Relaxed structures: Fm-3m BaF2(111) on R-3 MgTiO3(0001)

4 cells of BaF2(111) on 3 of MgTiO3(0001), with [1-10] along [10-10]; the film is strained by +0.4% and +0.4% in the plane and −0.2% along its normal. The learned potential PET-MAD placed the film on the substrate, for up to three pairs of terminations. DFT then relaxed up to 6 Å on each side of the interface, with the rest of the substrate held and the rest of the film rigid, and the same atoms of each slab alone.

The interface (24 Ba, 48 F, 24 Mg, 72 O and 24 Ti atoms), relaxed in r2SCAN+rVV10:
192
Lattice="0 8.7375 0 -7.5669 -4.3688 0 0 0 51.2" pbc="T T F"
Mg -5.047 -0.001 6.559
Mg -0.003 -0.001 6.559
Mg -2.525 4.367 6.559
O -5.937 -1.639 6.89
O -3.183 0.048 6.888
O -6.02 1.589 6.888
O -0.976 1.589 6.888
O -3.414 2.729 6.89
O -5.705 4.417 6.888
O -0.661 4.417 6.888
O -3.498 5.957 6.888
O -0.892 7.098 6.89
Ti -2.526 -1.457 7.712
Ti -5.048 2.912 7.712
Ti -0.003 2.912 7.712
Ti -5.048 -2.913 8.221
Ti -2.525 1.456 8.221
Ti -0.003 5.825 8.221
O -6.719 -2.778 9.086
O -4.091 -1.531 9.085
O -6.847 -0.061 9.085
O -1.802 -0.061 9.085
O -4.197 1.591 9.086
O -6.613 2.838 9.085
O -1.569 2.838 9.085
O -4.325 4.308 9.085
O -1.675 5.959 9.086
Mg -5.045 0.001 10.037
Mg -0.001 0.001 10.037
Mg -2.523 4.369 10.037
Mg -2.523 -1.456 10.579
Mg -5.045 2.913 10.579
Mg 0 2.913 10.579
O -5.741 -1.374 11.502
O -3.506 0.084 11.502
O -5.886 1.29 11.502
O -0.842 1.29 11.502
O -3.219 2.995 11.502
O -6.029 4.453 11.502
O -0.984 4.453 11.502
O -3.364 5.659 11.502
O -0.697 7.363 11.502
Ti -5.045 -2.913 12.305
Ti -2.522 1.456 12.305
Ti 0 5.825 12.305
Ti -5.045 0 12.918
Ti 0 0 12.918
Ti -2.522 4.369 12.918
O -6.583 -2.996 13.72
O -4.348 -1.538 13.72
O -6.725 0.166 13.72
O -1.681 0.166 13.72
O -4.061 1.372 13.72
O -6.87 2.83 13.72
O -1.826 2.83 13.72
O -4.203 4.535 13.72
O -1.538 5.741 13.72
Mg -2.522 -1.456 14.616
Mg -5.045 2.913 14.616
Mg 0 2.913 14.616
Mg -5.045 -2.913 15.208
Mg -2.522 1.456 15.208
Mg 0 5.825 15.208
O -6.029 -1.372 16.104
O -3.364 -0.166 16.104
O -5.741 1.538 16.104
O -0.697 1.538 16.104
O -3.506 2.996 16.104
O -5.886 4.203 16.104
O -0.842 4.203 16.104
O -3.219 5.907 16.104
O -0.984 7.365 16.104
Ti -5.045 0 16.906
Ti 0 0 16.906
Ti -2.522 4.369 16.906
Ti -2.522 -1.456 17.52
Ti -5.045 2.913 17.52
Ti 0 2.913 17.52
O -6.87 -2.995 18.322
O -4.203 -1.29 18.322
O -6.583 -0.084 18.322
O -1.538 -0.084 18.322
O -4.348 1.374 18.322
O -6.725 3.078 18.322
O -1.681 3.078 18.322
O -4.061 4.285 18.322
O -1.826 5.743 18.322
Mg -5.037 -2.906 19.229
Mg -2.52 1.447 19.228
Mg -0.009 5.829 19.228
Mg -5.059 0.017 19.801
Mg -2.529 4.348 19.801
Mg -7.545 4.374 19.802
O -3.239 0.091 20.66
O -3.504 5.886 20.66
O -0.823 7.128 20.66
O -5.908 -1.585 20.757
O -0.941 1.541 20.756
O -5.99 1.554 20.806
O -3.396 2.773 20.806
O -5.748 4.41 20.807
O -0.718 4.413 20.756
Ti -2.523 -1.457 21.5
Ti 0 2.914 21.624
Ti -5.043 2.912 21.736
Ti -2.586 1.418 22.102
Ti -4.98 5.787 22.103
Ti 0 5.902 22.101
O -4.011 -1.597 22.812
O -1.898 -0.096 22.811
O -1.656 6.062 22.812
O -6.566 -2.651 23.027
O -7.034 0.007 23.025
O -4.213 1.504 23.015
O -1.534 2.643 23.027
O -6.679 2.896 23.016
O -4.24 4.336 23.016
Mg -5.161 -0.189 23.347
Mg -0.105 0.195 23.35
Mg -2.299 4.363 23.348
F -5.092 -0.945 25.145
F -0.799 0.508 25.147
F -1.682 4.804 25.146
F -5.052 2.908 25.863
Ba -0.002 2.91 25.875
Ba -3.536 0.888 26.07
Ba -7.561 2.607 26.067
Ba -4.053 5.228 26.068
F -2.529 -1.459 26.897
F -6.42 -3.553 26.978
F -6.33 0.584 26.979
F -2.396 2.967 26.975
F -3.74 0.738 28.673
F -0.006 2.911 28.705
F -3.822 5.131 28.673
F -0.021 7.233 28.672
Ba -6.344 -3.644 29.593
Ba -2.529 -1.458 29.597
Ba -6.294 0.7 29.594
Ba -2.514 2.94 29.594
F -5.05 -1.458 30.485
F -1.267 0.727 30.485
F -5.05 2.911 30.485
F -1.267 5.096 30.485
F -6.311 -3.641 32.266
F -2.527 -1.456 32.266
F -6.311 0.728 32.266
F -2.527 2.913 32.266
Ba -5.05 -1.457 33.149
Ba -1.266 0.728 33.149
Ba -5.05 2.912 33.149
Ba -1.266 5.096 33.149
F -3.789 0.727 34.031
F -0.005 2.911 34.031
F -3.789 5.096 34.031
F -0.005 7.28 34.031
F -5.049 -1.456 35.812
F -1.266 0.728 35.812
F -5.049 2.913 35.812
F -1.266 5.097 35.812
Ba -3.788 0.728 36.695
Ba -0.005 2.912 36.695
Ba -3.788 5.096 36.695
Ba -0.005 7.281 36.695
F -6.311 -3.642 37.578
F -2.528 -1.458 37.578
F -6.311 0.727 37.578
F -2.528 2.911 37.578
F -3.788 0.728 39.359
F -0.005 2.912 39.359
F -3.788 5.097 39.359
F -0.005 7.281 39.359
Ba -6.315 -3.642 40.252
Ba -2.532 -1.457 40.252
Ba -6.315 0.727 40.252
Ba -2.532 2.912 40.252
F -5.049 -1.455 41.154
F -1.266 0.729 41.154
F -5.049 2.913 41.154
F -1.266 5.098 41.154
F -6.312 -3.643 42.894
F -2.528 -1.458 42.894
F -6.312 0.726 42.894
F -2.528 2.911 42.894
Ba -5.052 -1.46 43.794
Ba -1.268 0.724 43.794
Ba -5.052 2.909 43.794
Ba -1.268 5.093 43.794
F -3.788 0.728 44.608
F -0.005 2.913 44.608
F -3.788 5.097 44.608
F -0.005 7.281 44.608

The strained slab of Fm-3m BaF2(111) alone (24 Ba and 48 F atoms), relaxed in r2SCAN+rVV10:
72
Lattice="0 8.7375 0 -7.5669 -4.3688 0 0 0 33.6" pbc="T T F"
F -5.052 -1.462 7.115
F -1.268 0.723 7.115
F -5.051 2.907 7.114
F -1.267 5.092 7.116
Ba -3.793 0.722 7.928
Ba -0.009 2.907 7.929
Ba -3.792 5.09 7.929
Ba -0.01 7.276 7.929
F -6.314 0.723 8.828
F -2.529 2.908 8.826
F -6.312 5.092 8.827
F -2.529 7.275 8.827
F -3.79 0.727 10.569
F -0.008 2.912 10.568
F -3.788 5.095 10.568
F -0.006 7.281 10.568
Ba -6.313 -3.642 11.471
Ba -2.53 -1.457 11.47
Ba -6.313 0.727 11.47
Ba -2.53 2.912 11.47
F -5.051 -1.456 12.363
F -1.267 0.728 12.363
F -5.051 2.912 12.363
F -1.267 5.097 12.363
F -6.311 -3.639 14.144
F -2.528 -1.455 14.144
F -6.311 0.729 14.144
F -2.528 2.914 14.144
Ba -5.05 -1.456 15.027
Ba -1.267 0.729 15.027
Ba -5.05 2.913 15.027
Ba -1.267 5.097 15.027
F -3.789 0.728 15.909
F -0.006 2.912 15.909
F -3.789 5.097 15.909
F -0.006 7.281 15.909
F -5.05 -1.455 17.69
F -1.266 0.729 17.69
F -5.05 2.914 17.69
F -1.266 5.098 17.69
Ba -3.789 0.729 18.573
Ba -0.005 2.913 18.573
Ba -3.789 5.097 18.573
Ba -0.005 7.282 18.573
F -6.312 -3.641 19.455
F -2.528 -1.456 19.455
F -6.312 0.728 19.455
F -2.528 2.912 19.455
F -3.789 0.729 21.237
F -0.005 2.914 21.237
F -3.789 5.098 21.237
F -0.005 7.282 21.237
Ba -6.316 -3.64 22.13
Ba -2.532 -1.456 22.13
Ba -6.316 0.728 22.13
Ba -2.532 2.913 22.13
F -5.05 -1.454 23.032
F -1.266 0.73 23.032
F -5.05 2.914 23.032
F -1.266 5.099 23.032
F -6.312 -3.641 24.772
F -2.529 -1.457 24.772
F -6.312 0.727 24.772
F -2.529 2.912 24.772
Ba -5.052 -1.459 25.672
Ba -1.269 0.725 25.672
Ba -5.052 2.91 25.672
Ba -1.269 5.094 25.672
F -3.789 0.729 26.486
F -0.005 2.914 26.486
F -3.789 5.098 26.486
F -0.005 7.282 26.486
